Relaxed structures: bilayer Mg(OH)2

The layers stand free in vacuum.

One layer alone (2 H, 1 Mg and 2 O atoms), relaxed in r2SCAN+rVV10:
5
Lattice="3.1309 0 0 -1.5655 2.7114 0 0 0 22.68" pbc="T T F"
H 1.565 0.904 11.663
O 1.565 0.904 12.619
Mg 0 0 13.649
O 0 1.808 14.678
H 0 1.808 15.634
